Relaxed structures: TiAl(101) on Sr-ended SrHfO3(010) (orthorhombic perovskite structure)

The metal film is strained to fit the substrate, and the learned potential PET-MAD placed it. DFT then relaxed the substrate's upper half and the film's two nearest planes, with the rest of the film rigid.

The substrate's slab alone (12 Hf, 36 O and 12 Sr atoms), relaxed in r2SCAN+rVV10:
60
Lattice="5.7537 0 0 0 17.3432 0 0 0 26.8397" pbc="T T F"
O 1.549 1.549 5.503
O 1.328 4.439 5.5
O 1.549 7.33 5.503
O 1.328 10.22 5.5
O 1.549 13.111 5.503
O 1.328 16.001 5.5
Hf 0.057 2.867 5.801
Hf 2.821 5.758 5.801
Hf 0.057 8.648 5.801
Hf 2.821 11.539 5.801
Hf 0.057 14.429 5.801
Hf 2.821 17.32 5.801
O 4.392 1.367 6.042
O 4.238 4.258 6.043
O 4.392 7.149 6.042
O 4.238 10.039 6.043
O 4.392 12.93 6.042
O 4.238 15.82 6.043
O 2.471 0.087 7.725
Sr 2.909 2.738 7.725
O 0.405 2.977 7.725
Sr 5.721 5.629 7.725
O 2.471 5.868 7.725
Sr 2.909 8.519 7.725
O 0.405 8.758 7.725
Sr 5.721 11.41 7.725
O 2.471 11.649 7.725
Sr 2.909 14.3 7.725
O 0.405 14.539 7.725
Sr 5.721 17.191 7.725
O 4.568 1.202 9.552
O 4.065 4.093 9.552
O 4.568 6.984 9.552
O 4.065 9.874 9.552
O 4.568 12.765 9.552
O 4.065 15.655 9.552
Hf 2.861 0.028 9.819
Hf 0.018 2.92 9.819
Hf 2.861 5.809 9.819
Hf 0.018 8.701 9.819
Hf 2.861 11.59 9.819
Hf 0.018 14.482 9.819
O 1.714 1.733 10.037
O 1.167 4.623 10.038
O 1.714 7.514 10.037
O 1.167 10.404 10.038
O 1.714 13.295 10.037
O 1.167 16.185 10.038
Sr 5.637 0.222 11.659
Sr 2.996 3.112 11.658
Sr 5.637 6.003 11.658
Sr 2.996 8.893 11.658
Sr 5.637 11.784 11.659
Sr 2.996 14.674 11.658
O 5.417 2.755 11.81
O 3.22 5.645 11.81
O 5.417 8.536 11.81
O 3.22 11.426 11.81
O 5.417 14.317 11.81
O 3.22 17.207 11.81

The strained film alone (28 Al and 28 Ti atoms), relaxed in r2SCAN+rVV10:
56
Lattice="5.7537 0 0 0 17.3432 0 0 0 26.8397" pbc="T T F"
Al 2.74 2.206 13.974
Al 1.096 4.683 13.974
Al 5.206 7.161 13.974
Al 3.562 9.638 13.974
Al 1.918 12.116 13.974
Al 0.274 14.594 13.974
Al 4.384 17.071 13.974
Ti 5.588 2.211 14.125
Ti 3.945 4.689 14.125
Ti 2.301 7.167 14.125
Ti 0.657 9.644 14.125
Ti 4.766 12.122 14.125
Ti 3.123 14.599 14.125
Ti 1.479 17.077 14.125
Ti 2.852 0.49 16.322
Al 5.723 0.494 16.313
Ti 1.208 2.968 16.322
Al 4.079 2.971 16.313
Al 2.435 5.449 16.313
Ti 5.318 5.446 16.322
Al 0.791 7.926 16.313
Ti 3.674 7.923 16.322
Ti 2.03 10.401 16.322
Al 4.901 10.404 16.313
Ti 0.386 12.878 16.322
Al 3.257 12.882 16.313
Al 1.613 15.359 16.313
Ti 4.496 15.356 16.322
Al 1.364 1.279 18.596
Ti 4.241 1.279 18.596
Ti 2.597 3.757 18.596
Al 5.474 3.757 18.596
Ti 0.953 6.235 18.596
Al 3.83 6.235 18.596
Al 2.186 8.712 18.596
Ti 5.063 8.712 18.596
Al 0.542 11.19 18.596
Ti 3.419 11.19 18.596
Ti 1.775 13.667 18.596
Al 4.652 13.667 18.596
Ti 0.131 16.145 18.596
Al 3.008 16.145 18.596
Al 2.694 2.081 20.904
Ti 5.571 2.081 20.904
Al 1.05 4.559 20.904
Ti 3.927 4.559 20.904
Ti 2.283 7.036 20.904
Al 5.16 7.036 20.904
Ti 0.639 9.514 20.904
Al 3.516 9.514 20.904
Al 1.872 11.992 20.904
Ti 4.749 11.992 20.904
Al 0.228 14.469 20.904
Ti 3.105 14.469 20.904
Ti 1.461 16.947 20.904
Al 4.338 16.947 20.904
